Relaxed surfaces of LiCuF4 (I4/mcm)

Miller indices refer to the conventional cell with roughly a = 5.2 Å, c = 9.8 Å. A slab's termination, or an adsorbate's site, needn't be the most stable one. Unless it was free, the lattice is the bulk crystal's, which may come from another functional.

A (100) slab (8 Cu, 32 F and 8 Li atoms), relaxed in r2SCAN with the first 16 atoms held:
48
Lattice="5.1229 0 0 0 9.5487 0 0 0 23.6137" pbc="T T F"
Cu 0 0 10.526
Li 2.561 2.387 10.526
Cu 0 4.774 10.526
Li 2.561 7.161 10.526
F 4.228 1.224 11.421
F 0.895 3.55 11.421
F 0.895 5.998 11.421
F 4.228 8.324 11.421
F 1.667 1.224 12.193
F 3.456 3.55 12.193
F 3.456 5.998 12.193
F 1.667 8.324 12.193
Cu 2.561 0 13.088
Li 0 2.387 13.088
Cu 2.561 4.774 13.088
Li 0 7.161 13.088
F 1.357 1.224 7.128
F 3.766 3.551 7.128
F 3.766 5.998 7.128
F 1.357 8.325 7.128
Cu 2.357 0 7.883
Cu 2.766 4.774 7.883
Li 0 2.387 8.127
Li 0 7.161 8.127
F 3.415 1.211 8.642
F 1.708 3.563 8.642
F 1.708 5.985 8.642
F 3.415 8.338 8.642
F 0.905 1.241 9.674
F 4.218 3.534 9.674
F 4.218 6.015 9.674
F 0.905 8.308 9.674
F 3.467 1.241 13.939
F 1.656 3.534 13.939
F 1.656 6.015 13.939
F 3.467 8.308 13.939
F 0.853 1.211 14.972
F 4.27 3.563 14.972
F 4.27 5.985 14.972
F 0.853 8.338 14.972
Li 2.561 2.387 15.487
Li 2.561 7.161 15.487
Cu 4.918 0 15.731
Cu 0.205 4.774 15.731
F 3.919 1.224 16.486
F 1.204 3.551 16.486
F 1.204 5.998 16.486
F 3.919 8.325 16.486

A (112) slab (8 Cu, 32 F and 8 Li atoms), relaxed in r2SCAN with the first 22 atoms held:
48
Lattice="5.993 0 0 0 7.2449 0 0 0 26.2933" pbc="T T F"
F 5.537 0.546 10.964
F 5.537 3.076 10.964
F 2.259 5.434 11.436
Li 3.516 0 11.704
Cu 0.519 1.811 11.704
Li 3.516 3.622 11.704
Cu 0.519 5.434 11.704
F 4.772 5.434 11.972
F 1.494 0.546 12.444
F 1.494 3.076 12.444
F 4.112 1.811 12.842
F 0.73 5.434 13.452
F 3.347 4.168 13.85
F 3.347 6.699 13.85
F 0.069 1.811 14.322
Li 1.326 0 14.59
Cu 4.323 1.811 14.59
Li 1.326 3.622 14.59
Cu 4.323 5.434 14.59
F 2.583 1.811 14.858
F 5.298 4.168 15.329
F 5.298 6.699 15.329
F 2.649 1.811 7.126
F 1.309 4.198 7.973
F 1.309 6.67 7.973
F 4.66 1.811 8.553
Cu 2.377 5.434 8.602
Cu 2.893 1.811 8.818
Li 5.838 0.252 8.959
Li 5.838 3.371 8.959
F 1.135 1.811 9.149
F 3.477 4.186 9.197
F 3.477 6.682 9.197
F 0.261 5.434 9.971
F 3.095 1.811 10.589
F 1.746 5.434 15.704
F 4.58 1.811 16.322
F 1.365 0.563 17.096
F 1.365 3.059 17.096
F 3.707 5.434 17.144
Li 4.997 3.874 17.334
Li 4.997 6.993 17.334
Cu 1.949 5.434 17.476
Cu 2.464 1.811 17.692
F 0.182 5.434 17.74
F 3.533 0.575 18.321
F 3.533 3.047 18.321
F 2.192 5.434 19.167

A (111) slab (14 Cu, 56 F and 14 Li atoms), relaxed in r2SCAN with the first 34 atoms held:
84
Lattice="7.2449 0 0 -3.6225 10.2127 0 0 0 27.5352" pbc="T T F"
F 1.811 9.879 11.325
F -0.546 7.141 11.64
F 4.168 7.141 11.64
F 5.434 4.517 11.998
Cu -1.811 8.285 12.074
Cu 1.811 8.285 12.074
F 1.811 1.841 12.15
F -3.076 9.43 12.508
F -0.546 9.43 12.508
F 1.811 6.692 12.823
Li 0 5.411 12.921
Li 3.622 5.411 12.921
F 1.811 4.13 13.019
F 4.168 1.392 13.333
F 6.699 1.392 13.333
F 1.811 8.981 13.691
Cu 1.811 2.537 13.768
Cu 5.434 2.537 13.768
F -1.811 6.305 13.844
F -0.546 3.681 14.202
F 4.168 3.681 14.202
F 1.811 0.943 14.516
Li 0 9.875 14.614
Li 3.622 9.875 14.614
F -1.811 8.594 14.712
F 0.546 5.856 15.027
F 3.076 5.856 15.027
F 1.811 3.232 15.385
F 5.434 0.556 15.537
Cu -1.811 7 15.461
Cu 1.811 7 15.461
F 0.546 8.145 15.895
F 3.076 8.145 15.895
F -1.811 5.407 16.21
F -1.866 8.885 7.067
F 1.445 0.971 7.894
F 0.593 7.41 8.201
F 3.044 7.654 8.194
Li -0.23 1.699 8.436
Cu 1.697 8.741 8.5
Cu -1.922 9.6 8.619
F 2.828 10.092 8.722
F 5.658 3.077 8.758
F 0.351 9.811 8.86
F -1.815 7.998 9.435
F -1.816 5.415 9.591
Li -0.314 6.697 9.686
Li 3.884 6.74 9.67
F 0.665 2.591 9.946
F 3.182 2.657 10.071
F 1.662 0.101 10.273
Cu 5.516 3.812 10.348
Cu 1.879 3.782 10.368
F 1.817 7.57 10.48
F 0.578 4.941 10.636
F 3.07 5.016 10.715
Li 3.44 0.86 11.11
F 5.594 2.22 11.092
Li 0.048 0.872 11.438
Li 3.574 4.201 16.097
F 5.273 2.853 16.444
Li 0.183 4.214 16.425
F 0.552 0.057 16.82
F 3.044 0.132 16.899
F -1.817 7.716 17.055
Cu 1.744 1.291 17.168
Cu 5.351 1.261 17.187
F 1.96 4.972 17.262
F 0.44 2.416 17.465
F 2.957 2.482 17.589
Li 0.314 8.588 17.85
Li 3.361 8.546 17.865
F 1.816 9.87 17.945
F 1.815 7.288 18.1
F -0.351 5.475 18.675
F 5.21 1.996 18.777
F 4.417 5.194 18.813
Cu 1.922 5.686 18.916
Cu -1.697 6.545 19.035
Li 3.852 3.374 19.099
F 4.201 7.632 19.341
F -0.593 7.876 19.334
F 2.178 4.102 19.641
F 1.866 6.401 20.468

A (110) slab (12 Cu, 48 F and 12 Li atoms), relaxed in r2SCAN:
72
Lattice="7.2449 0 0 0 9.5487 0 0 0 25.0074" pbc="T T F"
F 5.763 1.225 7.506
F 1.482 3.549 7.506
F 1.482 5.999 7.506
F 5.763 8.324 7.506
Li 0 2.387 7.668
Li 0 7.161 7.668
Cu 5.671 0 8.769
Cu 1.574 4.774 8.769
F 0.768 1.216 8.866
F 6.477 3.558 8.866
F 6.477 5.99 8.866
F 0.768 8.333 8.866
Cu 2.031 0 8.979
F 3.271 1.207 8.997
F 3.974 3.567 8.997
Cu 5.214 4.774 8.979
F 3.974 5.981 8.997
F 3.271 8.342 8.997
F 5.644 1.216 10.058
F 1.601 3.559 10.058
F 1.601 5.99 10.058
F 5.644 8.333 10.058
Li 3.622 2.387 10.61
Li 3.622 7.161 10.61
Li 0 2.387 10.797
Li 0 7.161 10.797
F 1.847 1.23 11.247
F 5.398 3.544 11.247
F 5.398 6.005 11.247
F 1.847 8.318 11.247
Cu 1.857 0 12.504
Cu 5.474 0 12.504
F 4.218 1.223 12.504
F 6.736 1.229 12.504
F 0.509 3.546 12.504
F 3.027 3.552 12.504
Cu 1.771 4.774 12.504
Cu 5.388 4.774 12.504
F 0.509 6.003 12.504
F 3.027 5.997 12.504
F 4.218 8.326 12.504
F 6.736 8.32 12.504
F 1.847 1.23 13.761
F 5.398 3.544 13.761
F 5.398 6.005 13.761
F 1.847 8.318 13.761
Li 0 2.387 14.21
Li 0 7.161 14.21
Li 3.622 2.387 14.398
Li 3.622 7.161 14.398
F 5.644 1.216 14.95
F 1.601 3.559 14.95
F 1.601 5.99 14.95
F 5.644 8.333 14.95
Cu 2.031 0 16.028
F 3.271 1.207 16.01
F 3.974 3.567 16.01
Cu 5.214 4.774 16.028
F 3.974 5.981 16.01
F 3.271 8.342 16.01
F 0.768 1.216 16.141
F 6.477 3.558 16.141
F 6.477 5.99 16.141
F 0.768 8.333 16.141
Cu 5.671 0 16.239
Cu 1.574 4.774 16.239
Li 0 2.387 17.34
Li 0 7.161 17.34
F 5.763 1.225 17.501
F 1.482 3.549 17.501
F 1.482 5.999 17.501
F 5.763 8.324 17.501
